Relaxed structures: Pnma YCrO3(100) on R-3c InF3(10-14)

1 cell of YCrO3(100) on 1 of InF3(10-14), with [001] along [1-210]; the film is strained by +2.0% and −2.8% in the plane and +0.5% along its normal. The learned potential PET-MAD placed the film on the substrate, for up to three pairs of terminations. DFT then relaxed up to 6 Å on each side of the interface, with the rest of the substrate held and the rest of the film rigid, and the same atoms of each slab alone.

The interface (14 Cr, 42 F, 14 In, 42 O and 14 Y atoms), relaxed in r2SCAN+rVV10:
126
Lattice="5.0827 0 0 0 7.6715 0 0 0 53.76" pbc="T T F"
F 1.116 3.408 7.361
F 3.954 7.295 7.399
In 0.065 2.79 8.866
In 5.019 6.635 8.876
F 0.828 0.858 8.995
F 4.273 4.696 8.97
F 3.441 2.084 9.784
F 1.65 5.92 9.783
F 0.933 3.143 10.72
F 4.158 6.971 10.735
F 1.75 0.426 11.712
In 2.567 2.33 11.688
F 3.331 4.262 11.706
In 2.513 6.166 11.691
F 4.245 1.588 12.633
F 0.838 5.421 12.633
F 1.673 2.641 13.546
F 3.409 6.476 13.546
In 0 1.873 14.514
F 4.277 3.791 14.514
In 0 5.709 14.514
F 0.805 7.627 14.514
F 3.409 1.105 15.482
F 1.673 4.941 15.482
F 0.868 2.172 16.381
F 4.215 6.008 16.381
In 2.541 1.405 17.349
F 3.347 3.323 17.349
In 2.541 5.24 17.349
F 1.736 7.158 17.349
F 4.215 0.637 18.317
F 0.868 4.473 18.317
F 1.673 1.704 19.215
F 3.409 5.54 19.215
In 0 0.936 20.184
F 4.277 2.854 20.184
In 0 4.772 20.184
F 0.805 6.69 20.184
F 3.409 0.169 21.152
F 1.673 4.004 21.152
F 0.876 1.213 22.049
F 4.23 5.077 22.032
In 2.562 0.471 23.029
F 3.338 2.394 22.955
In 2.557 4.314 22.999
F 1.753 6.228 23.027
F 4.192 7.395 24.097
F 1.047 3.574 24.209
F 3.609 4.757 24.715
F 1.663 0.794 24.867
F 4.173 2 25.649
In 5.069 0.144 25.925
In 5.012 3.864 25.94
F 0.823 5.827 26.088
F 3.371 7.188 27.152
F 3.318 4.371 27.25
O 0.799 0.304 27.808
O 0.786 3.618 27.785
Y 1.782 5.802 28.326
O 3.751 1.952 28.727
Cr 4.265 0.076 28.91
Cr 4.26 3.831 28.925
O 4.78 5.791 29.051
Y 1.607 1.962 29.162
O 2.636 4.315 29.91
O 2.637 7.267 29.9
O 0.107 0.447 30.537
O 0.117 3.457 30.54
Y 4.122 5.794 31.215
O 2.207 1.954 31.386
Cr 1.7 0.036 31.597
Cr 1.702 3.874 31.603
O 1.185 5.791 31.806
Y 4.347 1.954 32.005
O 3.287 4.284 32.701
O 3.284 7.3 32.7
O 0.742 0.462 33.282
O 0.742 3.449 33.283
Y 1.825 5.791 33.982
O 3.721 1.955 34.187
Cr 4.25 0.037 34.378
Cr 4.25 3.873 34.379
O 4.779 5.791 34.571
Y 1.593 1.955 34.776
O 2.676 4.296 35.474
O 2.675 7.285 35.475
O 0.133 0.46 36.06
O 0.135 3.45 36.058
Y 4.134 5.791 36.758
O 2.238 1.955 36.963
Cr 1.709 0.037 37.155
Cr 1.709 3.873 37.155
O 1.179 5.79 37.347
Y 4.366 1.955 37.552
O 3.284 4.297 38.25
O 3.283 7.283 38.253
O 0.742 0.462 38.834
O 0.742 3.449 38.835
Y 1.825 5.791 39.535
O 3.721 1.955 39.739
Cr 4.25 0.037 39.931
Cr 4.25 3.873 39.931
O 4.779 5.791 40.123
Y 1.593 1.955 40.328
O 2.676 4.296 41.026
O 2.675 7.285 41.028
O 0.148 0.468 41.606
O 0.149 3.442 41.605
Y 4.128 5.791 42.296
O 2.212 1.955 42.59
Cr 1.684 0.013 42.731
Cr 1.684 3.898 42.731
O 1.171 5.791 42.951
Y 4.402 1.955 43.135
O 3.294 4.267 43.714
O 3.292 7.311 43.716
O 0.702 0.453 44.425
O 0.702 3.458 44.425
Y 1.801 5.792 45.262
Cr 4.155 3.991 45.392
Cr 4.154 7.593 45.393
O 3.972 1.955 45.459
O 4.759 5.792 45.724
Y 1.812 1.957 45.826
O 2.568 4.015 46.39
O 2.566 7.569 46.391

The strained slab of Pnma YCrO3(100) alone (14 Cr, 42 O and 14 Y atoms), relaxed in r2SCAN+rVV10:
70
Lattice="5.0827 0 0 0 7.6715 0 0 0 32" pbc="T T F"
O 0.942 0.179 6.787
O 0.934 3.738 6.789
Y 1.66 5.794 7.424
O 3.869 1.953 7.494
Cr 4.4 0.119 7.745
Cr 4.396 3.794 7.748
O 4.591 5.798 7.75
Y 1.687 1.957 7.921
O 2.726 4.29 8.799
O 2.72 7.293 8.806
O 0.11 0.413 9.415
O 0.112 3.502 9.414
Y 4.103 5.794 10.053
O 2.226 1.958 10.21
Cr 1.732 0.052 10.444
Cr 1.732 3.862 10.445
O 1.206 5.791 10.588
Y 4.362 1.957 10.856
O 3.288 4.294 11.562
O 3.288 7.292 11.565
O 0.752 0.464 12.129
O 0.752 3.451 12.13
Y 1.835 5.793 12.829
O 3.731 1.957 13.034
Cr 4.26 0.04 13.225
Cr 4.26 3.875 13.225
O 4.789 5.793 13.417
Y 1.603 1.957 13.622
O 2.686 4.298 14.32
O 2.685 7.288 14.322
O 0.143 0.462 14.906
O 0.145 3.452 14.905
Y 4.144 5.793 15.605
O 2.248 1.957 15.81
Cr 1.719 0.039 16.001
Cr 1.719 3.875 16.002
O 1.189 5.793 16.194
Y 4.376 1.958 16.398
O 3.294 4.299 17.096
O 3.292 7.286 17.099
O 0.752 0.464 17.681
O 0.752 3.451 17.682
Y 1.835 5.793 18.381
O 3.731 1.957 18.586
Cr 4.26 0.04 18.777
Cr 4.26 3.875 18.778
O 4.789 5.793 18.97
Y 1.603 1.957 19.174
O 2.686 4.298 19.872
O 2.685 7.288 19.874
O 0.158 0.47 20.452
O 0.159 3.444 20.452
Y 4.138 5.793 21.143
O 2.222 1.957 21.437
Cr 1.694 0.015 21.578
Cr 1.694 3.901 21.578
O 1.181 5.793 21.798
Y 4.412 1.957 21.981
O 3.304 4.27 22.56
O 3.301 7.313 22.563
O 0.712 0.455 23.272
O 0.712 3.46 23.272
Y 1.811 5.795 24.109
Cr 4.165 3.994 24.238
Cr 4.164 7.595 24.24
O 3.982 1.958 24.305
O 4.769 5.794 24.571
Y 1.821 1.959 24.672
O 2.578 4.017 25.236
O 2.576 7.571 25.237
